Relaxed surfaces of Gd2TiO5 (Pnma)

Miller indices refer to the conventional cell with roughly a = 10.5 Å, b = 3.7 Å, c = 11.3 Å. A slab's termination, or an adsorbate's site, needn't be the most stable one. Unless it was free, the lattice is the bulk crystal's, which may come from another functional.

A (100) slab (16 Gd, 40 O and 8 Ti atoms), relaxed in r2SCAN+U with the first 24 atoms held:
64
Lattice="7.4896 0 0 0 11.3471 0 0 0 25.6726" pbc="T T F"
Gd 0.936 8.197 10.142
Gd 4.681 8.197 10.142
Gd 0.936 0.639 10.398
Gd 4.681 0.639 10.398
Ti 0.936 4.307 10.813
Ti 4.681 4.307 10.813
O 0.936 6.137 11.316
O 4.681 6.137 11.316
O 2.809 4.338 11.423
O 6.553 4.338 11.423
O 2.809 8.287 11.488
O 6.553 8.287 11.488
O 0.936 2.613 11.683
O 4.681 2.613 11.683
O 0.936 10.011 11.749
O 4.681 10.011 11.749
O 2.809 0.463 11.856
O 6.553 0.463 11.856
Ti 2.809 9.98 12.359
Ti 6.553 9.98 12.359
Gd 2.809 6.313 12.774
Gd 6.553 6.313 12.774
Gd 2.809 2.523 13.03
Gd 6.553 2.523 13.03
O 0.936 7.43 6.719
O 4.681 7.43 6.719
O 1.368 1.474 6.964
O 5.112 1.476 6.965
O 2.796 5.181 7.073
O 6.54 5.181 7.072
Ti 2.807 6.928 7.159
Ti 6.552 6.928 7.159
Gd 2.656 11.165 7.613
Gd 6.4 11.167 7.613
Gd 2.679 3.123 7.828
Gd 6.423 3.125 7.829
O 0.943 10.339 8.746
O 4.689 10.339 8.746
O 2.808 7.511 8.886
O 6.553 7.51 8.886
O 0.906 3.781 9.091
O 4.651 3.781 9.091
O 2.857 1.238 9.204
O 6.602 1.238 9.204
O 0.984 6.912 13.968
O 4.729 6.911 13.968
O 2.779 9.454 14.08
O 6.524 9.455 14.08
O 0.935 1.837 14.286
O 4.68 1.838 14.286
O 2.815 4.666 14.426
O 6.561 4.666 14.427
Gd 0.806 8.798 15.343
Gd 4.551 8.796 15.344
Gd 0.784 5.494 15.559
Gd 4.528 5.491 15.558
Ti 0.934 1.255 16.013
Ti 4.679 1.255 16.013
O 0.923 10.855 16.1
O 4.668 10.854 16.099
O 3.24 7.147 16.207
O 6.985 7.15 16.207
O 2.808 1.757 16.453
O 6.553 1.757 16.453

A (100) slab with H added as an adsorbate (16 Gd, 1 H, 40 O and 8 Ti atoms, net moment 1 μB), relaxed in r2SCAN+U with the first 20 atoms held:
65
Lattice="7.4896 0 0 0 11.3471 0 0 0 25.6726" pbc="T T F"
O 0.936 7.43 6.72
O 4.681 7.43 6.72
O 1.368 1.474 6.964
O 5.112 1.476 6.966
O 2.796 5.181 7.073
O 6.54 5.181 7.072
Ti 2.807 6.928 7.159
Ti 6.552 6.928 7.159
Gd 2.656 11.165 7.613
Gd 6.4 11.167 7.613
Gd 2.679 3.123 7.828
Gd 6.423 3.125 7.829
O 0.943 10.339 8.746
O 4.689 10.339 8.746
O 2.808 7.511 8.886
O 6.553 7.51 8.886
O 0.906 3.781 9.091
O 4.651 3.781 9.091
O 2.857 1.238 9.204
O 6.602 1.238 9.204
Gd 0.935 8.312 9.933
Gd 4.68 8.312 9.932
Gd 4.689 0.785 10.542
Gd 0.941 0.796 10.558
Ti 0.918 4.336 10.796
Ti 4.667 4.34 10.793
O 0.939 6.196 11.079
O 4.68 6.2 11.074
O 2.807 4.398 11.411
O 6.542 4.407 11.414
O 2.807 8.43 11.358
O 6.557 8.427 11.361
O 0.936 10.124 11.715
O 4.684 10.115 11.697
O 0.923 2.724 11.806
O 4.69 2.712 11.804
O 2.825 0.564 12.013
O 6.551 0.563 12.033
Ti 2.811 10.037 12.343
Ti 6.55 10.034 12.35
Gd 2.806 6.467 12.516
Gd 6.548 6.466 12.519
Gd 2.826 2.649 13.211
Gd 6.525 2.645 13.24
O 0.967 6.98 13.772
O 4.716 6.957 13.785
O 2.82 9.48 14.042
O 6.533 9.473 14.051
O 6.551 4.743 14.316
O 2.75 4.753 14.304
O 0.97 1.964 14.458
O 4.632 2.257 14.601
Gd 0.875 8.767 15.277
Gd 4.602 8.822 15.329
Gd 4.512 5.525 15.361
Gd 0.79 5.56 15.38
Ti 0.855 1.177 16.091
O 3.178 7.182 16.057
O 6.964 7.196 16.081
O 0.9 10.781 16.117
Ti 4.895 1.199 16.172
O 4.616 10.772 16.312
O 6.686 1.699 16.658
O 2.61 1.725 16.869
H 2.712 1.305 17.734

A (100) slab with H added as an adsorbate (16 Gd, 1 H, 40 O and 8 Ti atoms, net moment 1 μB), relaxed in r2SCAN+U with the first 20 atoms held:
65
Lattice="7.4896 0 0 0 11.3471 0 0 0 25.6726" pbc="T T F"
O 0.936 7.43 6.72
O 4.681 7.43 6.72
O 1.368 1.474 6.964
O 5.112 1.476 6.966
O 2.796 5.181 7.073
O 6.54 5.181 7.072
Ti 2.807 6.928 7.159
Ti 6.552 6.928 7.159
Gd 2.656 11.165 7.613
Gd 6.4 11.167 7.613
Gd 2.679 3.123 7.828
Gd 6.423 3.125 7.829
O 0.943 10.339 8.746
O 4.689 10.339 8.746
O 2.808 7.511 8.886
O 6.553 7.51 8.886
O 0.906 3.781 9.091
O 4.651 3.781 9.091
O 2.857 1.238 9.204
O 6.602 1.238 9.204
Gd 0.937 8.313 9.922
Gd 4.678 8.31 9.937
Gd 0.937 0.813 10.533
Gd 4.687 0.792 10.573
Ti 0.921 4.347 10.794
Ti 4.672 4.34 10.794
O 0.951 6.203 11.075
O 4.681 6.2 11.083
O 6.552 8.437 11.349
O 2.801 4.402 11.432
O 6.554 4.409 11.374
O 2.811 8.433 11.358
O 0.928 10.127 11.64
O 0.923 2.727 11.83
O 4.688 2.727 11.804
O 4.679 10.13 11.779
O 2.793 0.586 12.007
O 6.576 0.563 12.041
Ti 2.759 10.06 12.311
Ti 6.571 10.026 12.359
Gd 2.823 6.466 12.543
Gd 6.562 6.476 12.507
Gd 6.546 2.632 13.232
Gd 2.793 2.703 13.232
O 0.976 6.86 13.808
O 4.746 7.083 13.758
O 6.614 9.42 14.042
O 2.668 9.532 14.013
O 6.411 4.727 14.225
O 2.936 4.795 14.344
O 4.62 1.899 14.445
O 0.955 2.499 14.688
Gd 4.508 8.972 15.127
Gd 0.767 5.26 15.283
Gd 4.649 5.762 15.428
Gd 0.902 8.631 15.403
O 3.207 7.433 16.03
Ti 0.688 1.197 16.145
Ti 4.741 1.237 16.125
O 6.988 6.889 16.108
O 0.893 10.759 16.151
O 4.697 10.846 16.204
O 6.414 1.759 16.67
O 2.961 1.775 16.862
H 2.85 1.43 17.758

A (100) slab with H added as an adsorbate (16 Gd, 1 H, 40 O and 8 Ti atoms, net moment 1 μB), relaxed in r2SCAN+U with the first 20 atoms held:
65
Lattice="7.4896 0 0 0 11.3471 0 0 0 25.6726" pbc="T T F"
O 0.936 7.43 6.72
O 4.681 7.43 6.72
O 1.368 1.474 6.964
O 5.112 1.476 6.966
O 2.796 5.181 7.073
O 6.54 5.181 7.072
Ti 2.807 6.928 7.159
Ti 6.552 6.928 7.159
Gd 2.656 11.165 7.613
Gd 6.4 11.167 7.613
Gd 2.679 3.123 7.828
Gd 6.423 3.125 7.829
O 0.943 10.339 8.746
O 4.689 10.339 8.746
O 2.808 7.511 8.886
O 6.553 7.51 8.886
O 0.906 3.781 9.091
O 4.651 3.781 9.091
O 2.857 1.238 9.204
O 6.602 1.238 9.204
Gd 0.924 8.309 9.921
Gd 4.692 8.31 9.892
Gd 0.937 0.825 10.529
Gd 4.71 0.782 10.51
Ti 4.67 4.345 10.844
Ti 0.93 4.374 10.815
O 4.66 6.241 11.073
O 0.905 6.344 11.212
O 2.83 8.478 11.305
O 6.538 8.443 11.359
O 6.468 4.43 11.544
O 2.869 4.448 11.74
O 0.967 10.119 11.704
O 4.706 10.131 11.734
O 4.663 2.659 11.77
O 0.927 2.661 11.851
O 6.568 0.537 12.008
O 2.824 0.571 11.989
Ti 2.872 10.069 12.303
Ti 6.632 10.022 12.354
Gd 6.519 6.492 12.544
Gd 2.776 6.594 12.452
Gd 2.781 2.52 13.171
Gd 6.53 2.594 13.188
O 4.607 6.946 13.825
O 0.989 6.807 14.012
O 6.719 9.367 14.039
O 2.909 9.492 14.009
O 0.903 1.879 14.447
O 4.669 1.857 14.425
O 6.353 4.665 14.449
O 2.643 4.337 15.24
Gd 1.261 8.794 15.313
Gd 4.814 8.887 15.296
Gd 0.454 5.481 15.57
Gd 4.525 5.787 15.588
H 2.694 3.492 15.764
Ti 0.918 1.224 16.127
Ti 4.688 1.277 16.129
O 3.112 7.569 16.103
O 0.983 10.811 16.124
O 6.392 6.989 16.167
O 4.662 10.878 16.153
O 2.79 1.812 16.546
O 6.556 1.715 16.594

A (100) slab with H added as an adsorbate (16 Gd, 1 H, 40 O and 8 Ti atoms, net moment 1 μB), relaxed in r2SCAN+U with the first 20 atoms held:
65
Lattice="7.4896 0 0 0 11.3471 0 0 0 25.6726" pbc="T T F"
O 0.936 7.43 6.72
O 4.681 7.43 6.72
O 1.368 1.474 6.964
O 5.112 1.476 6.966
O 2.796 5.181 7.073
O 6.54 5.181 7.072
Ti 2.807 6.928 7.159
Ti 6.552 6.928 7.159
Gd 2.656 11.165 7.613
Gd 6.4 11.167 7.613
Gd 2.679 3.123 7.828
Gd 6.423 3.125 7.829
O 0.943 10.339 8.746
O 4.689 10.339 8.746
O 2.808 7.511 8.886
O 6.553 7.51 8.886
O 0.906 3.781 9.091
O 4.651 3.781 9.091
O 2.857 1.238 9.204
O 6.602 1.238 9.204
Gd 4.678 8.295 9.932
Gd 0.939 8.291 9.954
Gd 0.953 0.771 10.533
Gd 4.685 0.795 10.521
Ti 0.917 4.343 10.798
Ti 4.654 4.328 10.818
O 0.923 6.191 11.125
O 4.675 6.193 11.139
O 2.792 4.395 11.431
O 6.541 4.39 11.427
O 2.817 8.39 11.367
O 6.549 8.394 11.37
O 4.692 10.111 11.63
O 0.949 10.104 11.706
O 0.926 2.704 11.776
O 4.669 2.693 11.804
O 2.827 0.558 12.025
O 6.555 0.568 11.995
Ti 2.857 10.011 12.331
Ti 6.557 10.039 12.293
Gd 2.8 6.461 12.597
Gd 6.53 6.45 12.562
Gd 2.75 2.611 13.198
Gd 6.577 2.615 13.193
O 0.947 7.071 13.795
O 4.666 6.823 13.998
O 2.93 9.417 13.995
O 6.525 9.535 13.991
O 6.695 4.726 14.33
O 0.916 1.887 14.429
O 2.552 4.736 14.364
O 4.662 2.487 14.615
Gd 4.596 4.874 15.154
Gd 0.942 9.004 15.226
Gd 4.877 8.684 15.328
Gd 0.769 5.781 15.467
O 4.702 10.967 15.821
O 6.851 7.599 16.02
Ti 4.675 1.324 16.145
Ti 0.922 1.317 16.164
O 2.629 7.584 16.222
O 0.902 10.931 16.208
O 2.812 1.72 16.6
O 6.529 1.75 16.606
H 2.701 7.473 17.178

A (100) slab with H added as an adsorbate (16 Gd, 1 H, 40 O and 8 Ti atoms, net moment 1 μB), relaxed in r2SCAN+U with the first 20 atoms held:
65
Lattice="7.4896 0 0 0 11.3471 0 0 0 25.6726" pbc="T T F"
O 0.936 7.43 6.72
O 4.681 7.43 6.72
O 1.368 1.474 6.964
O 5.112 1.476 6.966
O 2.796 5.181 7.073
O 6.54 5.181 7.072
Ti 2.807 6.928 7.159
Ti 6.552 6.928 7.159
Gd 2.656 11.165 7.613
Gd 6.4 11.167 7.613
Gd 2.679 3.123 7.828
Gd 6.423 3.125 7.829
O 0.943 10.339 8.746
O 4.689 10.339 8.746
O 2.808 7.511 8.886
O 6.553 7.51 8.886
O 0.906 3.781 9.091
O 4.651 3.781 9.091
O 2.857 1.238 9.204
O 6.602 1.238 9.204
Gd 0.93 8.307 9.938
Gd 4.683 8.318 9.923
Gd 4.68 0.826 10.527
Gd 0.943 0.786 10.582
Ti 0.93 4.344 10.788
Ti 4.67 4.341 10.799
O 0.939 6.209 11.085
O 4.7 6.204 11.084
O 2.803 8.448 11.338
O 2.811 4.412 11.358
O 6.554 4.407 11.435
O 6.556 8.44 11.378
O 4.67 10.132 11.617
O 0.94 2.731 11.782
O 4.683 2.731 11.838
O 0.927 10.134 11.852
O 2.843 0.565 12.032
O 6.528 0.594 11.992
Ti 6.475 10.083 12.316
Ti 2.832 10.026 12.364
Gd 2.816 6.482 12.496
Gd 6.575 6.455 12.538
Gd 2.78 2.636 13.227
Gd 6.576 2.701 13.262
O 4.725 6.831 13.816
O 1.003 7.131 13.754
O 2.906 9.391 14.035
O 6.329 9.642 14.045
O 2.607 4.753 14.189
O 0.927 1.792 14.309
O 6.724 4.805 14.353
O 4.669 2.72 14.68
Gd 0.729 9.056 15.042
Gd 4.499 5.149 15.248
Gd 0.929 5.824 15.43
Gd 4.672 8.486 15.405
O 6.892 7.538 15.977
Ti 0.987 1.246 16.051
Ti 4.712 1.436 16.126
O 3.27 6.813 16.117
O 1.188 10.842 16.177
O 4.323 10.785 16.254
H 3.355 10.817 16.372
O 6.597 1.612 16.456
O 2.718 1.83 16.464

A (100) slab (16 Gd, 40 O and 8 Ti atoms), relaxed in r2SCAN+U with the first 20 atoms held:
64
Lattice="7.4896 0 0 0 11.3471 0 0 0 25.6726" pbc="T T F"
O 0.936 7.43 6.72
O 4.681 7.43 6.72
O 1.368 1.474 6.964
O 5.112 1.476 6.966
O 2.796 5.181 7.073
O 6.54 5.181 7.072
Ti 2.807 6.928 7.159
Ti 6.552 6.928 7.159
Gd 2.656 11.165 7.613
Gd 6.4 11.167 7.613
Gd 2.679 3.123 7.828
Gd 6.423 3.125 7.829
O 0.943 10.339 8.746
O 4.689 10.339 8.746
O 2.808 7.511 8.886
O 6.553 7.51 8.886
O 0.906 3.781 9.091
O 4.651 3.781 9.091
O 2.857 1.238 9.204
O 6.602 1.238 9.204
Gd 0.935 8.312 9.93
Gd 4.68 8.312 9.93
Gd 0.942 0.8 10.547
Gd 4.687 0.8 10.547
Ti 0.92 4.335 10.799
Ti 4.665 4.335 10.799
O 0.939 6.2 11.088
O 4.683 6.2 11.088
O 2.802 4.405 11.414
O 6.547 4.404 11.414
O 2.81 8.43 11.355
O 6.555 8.43 11.356
O 0.937 10.123 11.699
O 4.682 10.123 11.699
O 0.932 2.722 11.81
O 4.677 2.722 11.81
O 2.815 0.568 12.012
O 6.56 0.568 12.011
Ti 2.806 10.043 12.333
Ti 6.551 10.044 12.333
Gd 2.808 6.469 12.516
Gd 6.553 6.468 12.516
Gd 2.799 2.631 13.249
Gd 6.544 2.63 13.249
O 0.977 6.996 13.786
O 4.722 6.997 13.786
O 2.801 9.482 14.032
O 6.546 9.483 14.032
O 2.79 4.759 14.33
O 6.534 4.758 14.33
O 0.925 2.02 14.48
O 4.67 2.021 14.48
Gd 0.858 8.838 15.272
Gd 4.603 8.838 15.272
Gd 0.782 5.587 15.386
Gd 4.527 5.588 15.386
O 3.232 7.239 16.083
O 6.975 7.239 16.081
O 0.913 10.889 16.08
O 4.658 10.89 16.079
Ti 0.922 1.283 16.159
Ti 4.667 1.284 16.159
O 2.796 1.738 16.613
O 6.541 1.737 16.613
